Relaxed structures: amorphous SiO2/HfO2 with an oxide layer of 50% Ho and 50% Mo

Each slab has the added oxide between SiO2 below and HfO2 above. Learned potentials melted, quenched and relaxed it. DFT then relaxed only its middle, for up to 12 steps.

A slab (Hf24Ho4Mo4O114Si24), relaxed in r2SCAN:
170
Lattice="10.5 0 0 0 10.5 0 0 0 30" pbc="T T F"
O 6.931 1.698 5.16
O 6.355 4.455 5.39
O 7.755 9.486 5.384
O 8.863 3.273 5.509
O 6.727 7.056 5.659
O 9.401 7.14 5.747
Si 7.271 3.165 5.804
Si 6.895 0.259 5.962
O 0.881 2.665 5.997
Si 8.002 7.991 6.046
O 5.298 10.439 5.964
O 4.234 6.1 6.074
Si 5.842 5.8 6.205
O 1.516 6.285 6.213
O 3.029 1.208 6.582
Si 10.006 3.238 6.646
O 3.01 3.944 6.604
Si 2.876 5.554 6.798
Si 10.464 6.344 6.753
Si 2.219 2.569 6.916
O 10.113 4.796 7.092
Si 4.367 0.51 7.167
O 7.133 3.147 7.417
O 7.339 0.576 7.52
O 8.03 8.326 7.63
O 6.109 5.636 7.792
O 9.803 2.257 7.965
O 5.075 1.674 8.07
O 4.183 9.731 8.129
O 10.271 7.116 8.177
Si 6.678 1.872 8.287
O 2.779 5.827 8.398
O 1.797 2.549 8.496
Si 8.895 7.682 8.835
Si 2.278 4.282 9.201
O 5.197 7.574 9.201
Si 6.145 6.283 9.258
Si 4.235 8.839 9.435
Si 9.279 1.985 9.526
O 7.612 2.014 9.614
O 7.706 6.766 9.586
O 1.014 4.968 9.911
O 2.746 8.351 9.863
O 9.783 0.537 10.039
O 3.515 3.856 10.13
O 9.34 8.575 10.058
O 5.773 5.182 10.374
O 4.778 9.796 10.616
O 9.869 2.948 10.703
Si 9.893 9.784 11.04
Si 4.489 4.596 11.229
Si 0.575 5.657 11.336
Si 2.103 8.379 11.338
O 9.568 6.101 11.43
O 0.962 9.519 11.408
O 1.487 6.954 11.784
Ho 8.041 7.537 11.877
O 3.76 5.754 12
O 5.936 7.926 12.041
Si 4.929 9.163 12.114
Si 10.373 3.175 12.235
O 4.926 3.483 12.343
O 0.918 4.412 12.345
O 8.924 9.518 12.283
O 3.322 8.602 12.453
O 0.69 1.868 12.856
O 9.143 3.512 13.171
O 5.295 10.259 13.171
O 7.454 6.573 13.826
Ho 3.317 6.652 13.804
Si 5.267 3.574 13.931
O 6.813 3.965 14.064
Si 8.231 3.294 14.483
Mo 0.963 1.247 14.604
Ho 6.555 0.415 14.665
O 8.147 1.721 14.744
O 5.068 2.161 14.707
O 4.371 4.732 14.736
O 0.191 10.132 14.801
O 1.472 6.698 14.887
O 5.119 7.522 14.977
O 2.633 1.067 15.126
O 7.633 9.024 15.095
Mo 6.857 7.268 15.287
O 0.331 2.323 15.713
O 8.782 4.112 15.752
O 8.823 7.07 16.035
Hf 9.573 8.929 15.992
O 6.588 5.883 16.503
Si 1.44 6.657 16.498
Ho 4.166 1.821 16.604
O 5.754 0.229 16.809
Hf 4.593 5.153 16.789
O 3.034 6.476 16.932
O 0.678 8.091 16.996
O 5.811 3.428 17.109
Hf 9.016 5.404 17.145
O 3.201 3.669 17.247
O 0.488 5.508 17.179
O 6.539 8.274 17.331
O 9.185 9.635 17.704
O 3.642 9.735 17.885
Mo 5.472 9.401 18.058
O 8.161 4.505 18.765
O 4.843 4.984 18.906
O 8.793 6.912 18.857
O 7.999 1.811 19.047
Hf 6.475 3.533 18.973
O 1.618 2.16 19.079
O 4.721 2.159 19.121
O 4.674 7.804 19.129
Hf 10.046 8.461 19.081
Hf 3.091 3.462 19.243
O 1.3 7.256 19.235
Hf 2.792 8.594 19.459
O 1.01 9.816 19.628
O 6.011 10.168 19.614
O 8.741 9.965 20.333
O 2.744 4.933 20.485
Hf 8.296 5.902 20.55
Hf 1.497 0.969 20.588
Mo 8.401 1.127 20.594
Hf 4.972 6.313 20.572
Hf 4.803 0.933 20.713
O 6.511 4.793 20.696
O 3.237 10.208 20.663
O 10.017 4.87 20.787
Hf 1.083 6.003 20.778
O 10.042 1.835 21.034
O 6.662 1.923 21.129
O 6.623 7.314 21.105
O 3.133 7.449 21.149
O 10.022 7.522 21.118
O 3.167 2.225 21.152
O 1.34 1.01 22.775
O 4.843 1.011 22.774
O 8.339 1.005 22.772
O 1.335 6.259 22.773
O 4.841 6.262 22.77
O 8.344 6.255 22.77
O 1.341 3.536 22.963
O 4.84 3.537 22.961
O 8.34 3.531 22.967
O 1.341 8.786 22.964
O 4.84 8.787 22.962
O 8.342 8.782 22.963
Hf 3.09 2.42 23.256
Hf 6.589 2.418 23.257
Hf 10.091 2.417 23.255
Hf 3.089 7.671 23.253
Hf 6.59 7.669 23.251
Hf 10.09 7.665 23.257
Hf 1.34 5.003 24.355
Hf 4.841 5.004 24.352
Hf 8.341 5.002 24.355
Hf 1.341 10.253 24.356
Hf 4.841 10.254 24.355
Hf 8.341 10.251 24.355
O 3.091 1.045 24.726
O 6.591 1.044 24.731
O 10.088 1.042 24.727
O 3.089 6.295 24.723
O 6.59 6.296 24.723
O 10.088 6.293 24.731
O 3.091 3.854 24.781
O 6.588 3.855 24.781
O 10.092 3.852 24.781
O 3.092 9.103 24.783
O 6.59 9.103 24.778
O 10.091 9.102 24.783

A slab (Hf24Ho4Mo4O114Si24), relaxed in r2SCAN:
170
Lattice="10.5 0 0 0 10.5 0 0 0 30" pbc="T T F"
O 0.493 5.216 5.154
O 2.573 7.153 5.342
O 10.473 7.84 5.597
O 10.097 2.412 5.758
Si 1.056 6.641 5.78
O 5.292 7.533 5.862
O 3.752 9.564 5.894
O 7.954 8.522 6.007
Si 0.107 3.94 6.146
O 7.368 5.939 6.222
Si 3.743 7.962 6.194
O 5.491 1.182 6.361
Si 6.806 7.455 6.478
Si 9.496 8.738 6.55
O 10.063 10.273 6.484
O 2.925 1.389 6.633
Si 4.159 0.345 6.786
O 8.011 1.134 6.894
Si 9.605 1.288 6.866
O 1.523 3.655 6.85
O 6.892 3.44 7.015
O 9.396 4.462 7.084
Si 7.82 4.749 7.247
Si 6.64 1.864 7.292
O 1.114 6.364 7.372
Si 2.595 2.684 7.524
O 3.906 3.559 7.843
O 3.295 7.754 7.759
O 6.683 7.696 8.089
O 9.544 8.254 8.111
O 5.128 5.672 8.311
O 4.412 10.347 8.323
O 10.08 1.79 8.36
Si 2.109 6.927 8.504
O 7.615 5.301 8.766
O 6.284 1.548 8.857
O 2.072 2.208 8.96
Si 4.027 4.717 8.964
Si 6.416 6.373 8.974
O 2.702 5.614 9.244
Si 5.32 0.427 9.517
O 1.325 7.914 9.48
Si 0.58 2.11 9.567
Si 10.209 8.024 9.572
O 6.324 9.862 10.192
O 9.684 6.7 10.336
O 0.096 3.429 10.373
O 4.407 4.112 10.433
O 6.205 6.735 10.522
O 9.894 9.214 10.573
O 0.548 0.944 10.664
O 4.386 0.933 10.72
Si 9.947 0.057 11.418
O 8.397 0.529 11.443
Si 7.096 10.072 11.598
O 2.217 3.477 11.818
Si 0.623 3.696 11.893
Si 3.79 3.748 11.89
Si 9.628 6.36 11.931
Si 6.89 7.05 11.955
O 7.464 8.56 12.007
O 8.078 5.986 12.239
Si 4.608 0.956 12.345
O 0.155 5.176 12.296
O 4.594 2.573 12.626
O 6.15 0.378 12.675
O 3.862 5.055 12.896
O 9.992 7.631 12.862
O 10.407 0.028 12.98
O 0.052 2.648 12.977
O 5.778 6.945 13.094
O 3.587 0.097 13.156
Si 0.14 1.362 13.941
O 3.568 7.596 14.148
Mo 4.48 6.146 14.196
O 8.348 9.456 14.433
Mo 9.889 8.488 14.544
O 7.229 2.89 14.568
O 1.127 8.757 14.678
O 1.49 1.054 14.795
O 6.17 5.4 14.989
Ho 3.122 9.741 15.041
O 9.566 1.455 15.172
Ho 7.2 0.634 15.35
O 1.203 4.402 15.522
O 9.545 7.082 15.519
O 3.591 2.849 15.713
O 3.789 5.468 15.752
O 5.183 10.354 15.799
Mo 7.015 4.032 15.867
O 8.583 4.581 16.389
O 9.974 9.618 16.365
Hf 0.548 0.856 16.636
Mo 2.435 3.735 16.583
O 4.079 8.058 16.77
O 6.588 2.583 16.973
O 2.166 10.257 17.105
Ho 10.383 5.807 17.189
O 7.288 9.853 17.293
O 1.348 2.573 17.448
Hf 5.286 9.558 17.614
O 5.904 5.14 17.669
O 2.071 5.481 17.658
Hf 4.124 6.285 17.691
Hf 8.993 9.076 18.018
O 8.611 7.1 18.186
O 3.761 3.826 18.431
O 10.445 0.338 18.566
O 5.186 0.931 18.558
O 0.461 8.027 18.648
O 5.756 7.617 18.674
Hf 5.629 3.046 18.767
O 10.34 4.521 18.956
Hf 1.823 9.71 19.059
Hf 7.129 6.073 19.205
O 3.765 9.206 19.277
O 7.344 4.09 19.422
O 3.424 6.412 19.625
Ho 1.96 4.587 19.779
O 2.516 0.827 19.999
O 8.822 9.349 20.016
O 8.434 2.03 20.291
Hf 4.428 0.625 20.435
Hf 9.837 0.777 20.484
Hf 9.188 3.932 20.472
Hf 10.017 7.561 20.451
Hf 4.69 7.716 20.488
O 8.659 6.023 20.589
O 5.378 2.408 20.684
O 0.409 2.604 20.875
O 0.849 6.104 20.943
O 5.972 6.225 20.869
O 0.744 9.407 20.903
O 5.63 9.515 20.955
O 4.587 0.748 22.559
O 9.838 0.745 22.555
O 9.839 4.246 22.551
O 4.588 4.251 22.561
O 4.587 7.747 22.562
O 9.836 7.745 22.552
O 7.117 0.744 22.745
O 7.118 4.244 22.747
O 1.867 0.744 22.759
O 1.869 4.243 22.756
O 1.868 7.746 22.757
O 7.114 7.742 22.753
Hf 0.755 2.494 23.041
Hf 6.002 2.493 23.037
Hf 0.755 5.994 23.037
Hf 6 5.992 23.044
Hf 0.754 9.493 23.04
Hf 6.002 9.494 23.039
Hf 3.341 0.744 24.147
Hf 8.588 0.742 24.137
Hf 3.34 4.244 24.148
Hf 8.59 4.241 24.136
Hf 3.34 7.744 24.149
Hf 8.591 7.74 24.138
O 4.638 2.497 24.513
O 9.886 2.497 24.511
O 4.637 5.995 24.523
O 9.886 5.991 24.508
O 4.639 9.496 24.518
O 9.887 9.49 24.512
O 2.195 2.494 24.573
O 7.444 2.491 24.56
O 2.194 5.995 24.568
O 7.445 5.99 24.566
O 2.196 9.495 24.572
O 7.446 9.495 24.561

A slab (Hf24Ho4Mo4O114Si24), relaxed in r2SCAN:
170
Lattice="10.5 0 0 0 10.5 0 0 0 30" pbc="T T F"
O 1.396 0.926 5.314
O 4.021 1.155 5.356
O 2.792 8.955 5.361
O 6.609 2.054 5.51
O 0.823 3.657 5.62
Si 2.76 0.124 5.774
O 9.337 1.757 5.761
O 4.261 6.503 5.811
O 4.731 3.863 5.884
Si 0.438 2.083 6.004
Si 5.057 2.26 6.042
O 1.676 6.366 6.208
Si 2.963 7.455 6.192
O 9.622 5.495 6.421
Si 7.914 2.068 6.515
Si 0.707 5.04 6.558
Si 5.08 5.308 6.609
O 6.716 5.609 6.622
O 8.079 3.522 7.219
Si 8.201 5.135 7.191
O 2.84 0.066 7.394
O 7.715 8.134 7.405
O 0.707 1.94 7.586
O 7.493 1.018 7.705
O 5.08 1.998 7.655
O 3.342 8.028 7.669
O 5.368 9.921 7.968
O 1.086 4.467 8.07
O 4.499 5.243 8.139
Si 3.788 9.513 8.162
Si 6.01 0.874 8.384
Si 8.638 7.452 8.399
O 10.309 7.834 8.388
O 8.447 5.785 8.648
Si 0.792 3.009 8.789
O 9.876 3.345 9.518
Si 4.734 5.736 9.673
Si 10.387 8.49 9.845
O 3.405 9.43 9.757
O 1.537 2.071 9.93
O 6.061 1.013 9.998
O 5.03 7.338 9.982
O 8.629 8.22 10.048
O 0.464 9.969 10.007
O 3.285 5.511 10.415
O 5.954 4.976 10.466
Si 0.786 0.872 10.791
Si 4.22 8.489 10.797
Si 9.461 3.028 11.037
O 0.124 7.449 11.085
O 9.843 1.459 11.291
O 7.913 3.411 11.254
Si 5.402 0.679 11.425
Si 8.999 7.43 11.531
O 4.097 1.603 11.632
Si 7.139 4.801 11.567
O 8.19 6.045 11.557
O 5.124 9.564 11.609
Si 3.097 6.042 11.936
O 3.28 7.709 11.938
O 1.752 0.548 12.044
O 10.352 3.905 12.064
O 6.396 1.005 12.691
Si 2.885 1.521 12.73
O 4.298 5.359 12.729
O 1.722 5.611 12.653
O 8.846 8.412 12.738
O 2.244 3.009 12.904
Si 1.102 4.149 13.04
O 6.623 4.637 13.131
O 3.44 0.82 14.069
Mo 5.231 4.981 14.343
Mo 6.392 0.353 14.438
Ho 3.153 9.076 14.539
O 0.53 4.244 14.564
O 7.932 6.71 14.639
O 0.96 9.379 14.599
O 5.406 9.422 14.621
O 8.456 2.722 14.787
O 4.342 3.586 14.792
O 4.342 6.551 14.825
Ho 9.367 8.659 14.782
O 8.014 10.35 14.789
O 0.445 1.472 14.99
Mo 9.976 2.98 15.52
O 5.914 1.469 15.675
Si 0.825 0.056 15.771
O 6.124 5.196 15.997
O 2.323 0.173 16.382
Ho 3.781 1.915 16.444
Mo 7.982 6.401 16.365
O 3.213 8.176 16.429
O 9.088 4.852 16.528
O 10.043 10.038 16.606
O 9.296 7.496 16.704
Hf 4.713 6.91 16.837
O 6.562 7.631 16.798
O 2.281 3.26 17.056
O 9.9 2.676 17.227
O 4.541 0.354 18.297
O 4.696 3.071 18.283
O 0.942 5.583 18.438
O 4.305 5.594 18.389
Ho 2.68 9.414 18.389
O 7.765 0.391 18.493
Hf 9.66 4.467 18.515
O 7.712 5.749 18.455
O 4.64 8.18 18.491
O 0.778 8.285 18.462
O 0.934 0.376 18.627
Hf 2.513 4.215 18.747
O 8.025 8.469 18.714
Hf 9.78 9.6 18.722
Hf 6.261 9.424 18.896
Hf 6.215 4.187 19.001
O 8.07 3.263 19.068
O 0.476 3.281 19.467
Hf 4.435 1.541 19.989
Hf 0.932 6.963 20.015
Hf 7.802 1.529 20.081
O 2.817 2.726 20.073
Hf 4.347 6.89 20.141
Hf 8.01 7.013 20.136
Hf 1.111 1.536 20.159
O 2.684 7.998 20.181
O 6.08 2.715 20.38
O 9.575 5.522 20.39
O 6.187 8.01 20.393
O 9.741 8.136 20.416
O 6.156 0.188 20.512
O 2.78 0.257 20.532
O 9.63 0.506 20.469
O 6.071 5.447 20.54
O 2.695 5.493 20.533
O 0.911 1.393 22.211
O 4.421 1.393 22.213
O 7.911 1.393 22.214
O 0.916 6.644 22.21
O 4.419 6.642 22.212
O 7.913 6.644 22.212
O 0.916 4.113 22.4
O 4.418 4.112 22.402
O 7.92 4.113 22.404
O 0.912 9.364 22.414
O 4.415 9.364 22.411
O 7.91 9.362 22.413
Hf 2.667 5.227 22.689
Hf 6.168 5.23 22.689
Hf 9.667 5.228 22.69
Hf 2.663 10.475 22.695
Hf 6.163 10.48 22.7
Hf 9.66 10.476 22.697
Hf 0.914 2.64 23.794
Hf 4.416 2.641 23.796
Hf 7.916 2.642 23.797
Hf 0.912 7.887 23.8
Hf 4.414 7.888 23.8
Hf 7.91 7.888 23.801
O 2.664 1.341 24.167
O 6.164 1.345 24.176
O 9.661 1.342 24.17
O 2.664 3.783 24.213
O 6.166 3.788 24.215
O 9.668 3.786 24.22
O 2.663 6.588 24.166
O 6.165 6.59 24.171
O 9.664 6.59 24.169
O 2.663 9.031 24.223
O 6.161 9.034 24.229
O 9.659 9.032 24.224

A slab (Hf24Ho4Mo4O114Si24), relaxed in r2SCAN:
170
Lattice="10.5 0 0 0 10.5 0 0 0 30" pbc="T T F"
O 1.267 0.123 5.278
O 2.345 2.781 5.45
O 0.49 7.967 5.383
O 6.557 0.323 5.473
O 9.202 10.196 5.519
O 3.813 0.568 5.59
O 9.549 5.747 5.771
Si 2.338 1.19 5.908
O 1.743 5.409 5.935
O 5.148 8.707 5.879
Si 0.176 9.542 5.85
O 7.135 4.186 6.096
Si 5.132 10.328 6.135
O 4.388 4.452 6.163
Si 0.481 6.482 6.168
O 7.004 6.656 6.192
Si 2.765 4.144 6.305
Si 7.849 10.387 6.403
Si 8.097 5.47 6.472
Si 6.256 7.944 6.81
Si 5.749 4.013 6.987
O 7.51 8.94 7.074
O 1.971 1.234 7.491
O 5.652 2.505 7.541
O 0.181 9.492 7.464
O 7.8 0.941 7.665
O 0.517 6.892 7.742
O 5.297 0.058 7.761
O 2.685 3.723 7.876
O 8.501 5.274 8.047
O 5.387 7.601 8.141
Si 6.307 1.23 8.312
O 5.978 4.854 8.377
Si 0.326 8.301 8.533
Si 2.272 2.344 8.621
O 9.352 7.943 9.131
Si 7.358 5.043 9.169
O 0.872 2.435 9.448
Si 6.008 7.665 9.663
O 3.404 2.112 9.782
O 7.127 6.503 9.788
O 1.176 8.899 9.77
O 6.548 1.417 9.87
O 7.571 3.881 10.228
O 7.073 8.849 10.199
Si 8.56 8.149 10.485
O 9.092 1.848 10.623
Si 7.553 2.359 10.758
Si 10.487 2.717 10.783
O 4.929 7.451 10.845
O 10.205 4.256 11.034
Si 3.614 2.932 11.201
Si 0.664 8.927 11.348
O 9.47 9.3 11.306
O 2.719 4.227 11.374
O 5.215 3.148 11.496
O 8.681 6.975 11.596
O 0.955 7.484 11.894
O 0.747 2.154 12.146
Ho 1.081 5.413 12.124
O 1.29 10.119 12.231
O 7.171 1.897 12.282
O 6.388 5.641 12.338
Si 5.398 6.951 12.338
O 3.549 1.838 12.515
Si 7.724 6.509 12.819
O 6.659 7.889 12.938
Ho 7.899 10.222 12.874
Si 0.655 0.845 13.096
Mo 5.318 1.976 13.096
O 4.061 6.833 13.185
O 5.753 0.313 13.491
O 9.673 0.53 13.57
O 8.746 5.874 13.852
O 8.386 3.191 14.198
O 1.764 5.787 14.195
O 1.578 1.073 14.507
Si 3.123 6.656 14.483
O 8.376 8.793 14.518
O 5.257 2.873 14.581
O 2.67 8.198 14.895
O 6.685 5.396 15.183
Mo 8.283 4.463 15.285
O 3.786 5.752 15.648
O 9.942 4.786 15.941
O 0.143 8.755 15.956
Si 1.737 8.508 16.185
Mo 8.782 8.65 16.2
Mo 1.362 1.318 16.336
O 10.215 1.514 16.275
Ho 1.494 5.057 16.291
Ho 5.375 4.529 16.522
O 2.191 2.933 16.616
O 8.095 7.11 16.724
O 7.508 3.549 16.779
O 2.178 10.033 16.76
O 7.939 10.072 16.79
O 1.87 7.106 16.994
O 3.759 4.873 18.371
O 1.262 1.388 18.453
O 6.364 5.244 18.456
O 9.127 8.577 18.512
O 3.756 1.501 18.628
O 9.039 1.528 18.612
O 1.257 4.942 18.578
O 3.789 8.503 18.622
O 6.534 1.505 18.653
O 8.932 5.03 18.678
O 6.601 8.542 18.723
Hf 7.894 3.207 18.83
Hf 7.851 6.805 18.898
O 1.339 8.58 18.878
Hf 7.827 10.316 18.936
Hf 2.636 3.204 18.969
Hf 2.551 6.831 18.98
Hf 2.653 10.214 19.026
Hf 5.208 1.51 20.145
Hf 10.427 1.508 20.132
Hf 5.21 5.027 20.113
Hf 10.38 5.017 20.132
Hf 5.215 8.494 20.142
Hf 10.381 8.552 20.19
O 4.069 6.698 20.335
O 4.073 3.295 20.385
O 9.346 3.254 20.381
O 9.301 6.814 20.369
O 4.103 10.252 20.436
O 9.29 10.282 20.41
O 1.368 3.19 20.542
O 6.616 3.352 20.499
O 1.329 6.692 20.593
O 6.604 6.726 20.588
O 6.592 10.297 20.611
O 1.362 10.39 20.621
O 0.208 1.523 22.266
O 5.455 1.528 22.271
O 0.2 5.026 22.269
O 5.452 5.022 22.256
O 0.202 8.517 22.271
O 5.455 8.518 22.264
O 2.732 1.521 22.465
O 7.981 1.525 22.459
O 2.726 5.022 22.458
O 7.979 5.025 22.468
O 2.729 8.52 22.459
O 7.98 8.526 22.472
Hf 1.616 3.271 22.749
Hf 6.865 3.275 22.749
Hf 6.867 6.774 22.75
Hf 1.611 6.772 22.753
Hf 1.617 10.271 22.75
Hf 6.868 10.275 22.755
Hf 9.452 1.524 23.848
Hf 4.202 5.021 23.841
Hf 4.201 8.519 23.847
Hf 4.201 1.522 23.854
Hf 9.45 5.024 23.857
Hf 9.453 8.523 23.858
O 0.245 3.275 24.221
O 5.495 3.279 24.221
O 0.244 6.774 24.231
O 5.494 6.768 24.217
O 0.245 10.274 24.221
O 5.494 10.271 24.222
O 3.054 3.273 24.275
O 8.303 3.272 24.278
O 3.054 6.772 24.274
O 8.302 6.775 24.283
O 3.054 10.27 24.277
O 8.306 10.28 24.283

A slab (Hf24Ho4Mo4O114Si24), relaxed in r2SCAN:
170
Lattice="10.5 0 0 0 10.5 0 0 0 30" pbc="T T F"
O 7.506 3.908 5.073
O 5.923 6.235 5.263
O 10.264 2.8 5.35
Si 6.281 4.722 5.834
Si 8.931 3.667 5.859
O 4.933 3.802 5.906
O 3.517 6.931 5.891
O 5.306 8.948 5.904
O 1.143 0.468 5.98
O 2.437 2.69 5.987
Si 5.055 7.336 6.128
O 4.754 1.205 6.198
O 9.44 5.187 6.169
Si 0.943 2.064 6.266
O 1.452 8.335 6.386
Si 3.985 2.627 6.535
O 1.377 5.684 6.711
Si 2.263 7.018 6.894
Si 4.836 10.209 6.863
Si 1.723 9.815 6.965
O 8.547 2.899 7.242
O 6.855 5.044 7.323
O 3.308 9.922 7.29
Si 10.419 5.594 7.39
O 5.298 7.05 7.715
O 0.447 2.175 7.835
O 3.798 2.827 8.139
O 10.167 6.987 8.166
O 5.816 10.239 8.169
Si 6.586 6.3 8.307
Si 9.658 3 8.42
O 7.691 7.498 8.373
O 1.031 9.946 8.387
O 2.628 7.058 8.475
O 10.247 4.505 8.572
Si 9.059 7.551 9.197
O 9.511 9.013 9.618
Si 6.027 0.193 9.704
Si 4.08 2.572 9.723
O 5.411 1.667 9.848
O 6.396 5.721 9.773
Si 0.573 9.375 9.801
O 8.955 2.82 9.873
Si 2.544 7.019 10.082
O 7.5 0.231 10.395
O 1.371 8.095 10.412
O 4.334 3.979 10.475
O 2.9 1.795 10.562
O 8.756 6.741 10.562
O 5.269 9.594 10.601
O 3.943 7.517 10.704
O 2.321 5.567 10.77
O 0.649 0.02 10.896
Si 7.31 6.152 11.029
Si 8.601 3.397 11.395
Si 5.113 8.269 11.47
Si 3.436 4.698 11.641
O 7.739 4.79 11.742
O 6.446 7.345 11.758
Si 7.698 0.745 11.942
O 7.519 2.334 11.97
Si 2.762 1.851 12.209
O 9.905 3.569 12.269
Si 0.27 0.208 12.444
O 9.175 0.434 12.543
O 2.852 3.446 12.538
O 4.22 5.667 12.643
O 3.987 0.934 12.8
O 0.544 6.459 12.813
O 6.556 0.108 12.894
O 1.366 1.316 12.866
O 4.68 8.801 12.995
O 0.505 9.35 13.344
Si 5.048 10.412 13.491
Ho 9.662 4.782 13.972
Mo 0.703 7.644 14.05
Ho 4.326 6.833 14.361
O 7.6 4.755 14.622
O 2.321 7.497 14.781
O 1.276 4.483 14.898
O 9.978 7.045 15.11
O 5.077 10.451 15.073
O 9.606 2.926 15.19
O 2.852 2.163 15.314
O 4.087 4.804 15.361
Mo 2.589 3.762 15.802
Hf 6.257 4.508 15.931
O 5.856 6.584 15.89
O 7.081 2.396 15.967
O 9.809 0.47 16.133
Mo 8.845 1.986 16.424
Ho 5.679 0.947 16.875
O 8.223 8.277 16.937
O 0.486 9.089 17.234
O 4.883 3.243 17.28
O 7.811 0.368 17.429
O 1.921 3.71 17.498
O 7.246 5.051 17.595
Hf 6.5 7.324 17.646
Mo 9.259 9.585 17.565
O 5.391 8.962 17.823
O 9.119 2.902 17.925
O 10.152 0.484 18.841
O 5.236 6.136 18.826
Hf 4.381 4.266 18.933
O 2.673 0.271 19.137
O 5.611 0.758 19.056
O 2.64 5.552 19.074
O 2.823 8.27 19.059
O 9.812 5.168 19.179
O 9.493 8.738 19.232
Hf 1.091 9.348 19.248
Hf 8.011 4.22 19.268
Hf 1.126 4.239 19.434
Hf 4.362 9.557 19.45
O 7.388 7.395 19.529
O 6.009 3.482 19.863
O 3.091 3.132 19.961
O 8.208 2.545 20.37
O 0.659 2.555 20.47
Ho 9.523 6.893 20.525
Hf 9.625 1.154 20.62
Hf 2.712 6.832 20.607
Hf 2.479 1.459 20.73
Hf 6.338 1.576 20.677
Hf 5.985 6.604 20.713
O 0.964 7.901 20.664
O 4.62 8.099 20.843
O 0.905 0.059 21.14
O 7.831 0.196 21.148
O 1.086 5.368 21.128
O 4.347 5.408 21.149
O 7.777 5.369 21.062
O 4.373 0.443 21.174
O 2.635 1.358 22.806
O 6.136 1.362 22.806
O 9.637 1.357 22.807
O 2.634 6.605 22.79
O 6.132 6.609 22.789
O 9.638 6.606 22.793
O 2.635 4.076 22.99
O 6.137 4.08 22.992
O 9.639 4.076 22.988
O 2.635 9.331 22.997
O 6.137 9.334 23
O 9.635 9.33 22.997
Hf 0.888 5.192 23.271
Hf 4.385 5.192 23.271
Hf 7.889 5.192 23.269
Hf 0.886 10.444 23.288
Hf 4.386 10.444 23.288
Hf 7.887 10.446 23.29
Hf 2.636 2.607 24.388
Hf 6.137 2.61 24.387
Hf 9.638 2.61 24.387
Hf 2.635 7.851 24.379
Hf 6.135 7.852 24.379
Hf 9.635 7.854 24.38
O 0.889 6.556 24.748
O 4.384 6.555 24.747
O 7.884 6.557 24.743
O 0.889 1.311 24.764
O 4.387 1.31 24.763
O 7.887 1.312 24.765
O 0.886 3.754 24.806
O 4.385 3.753 24.804
O 7.889 3.755 24.802
O 0.884 8.998 24.81
O 4.384 8.996 24.808
O 7.886 8.998 24.812
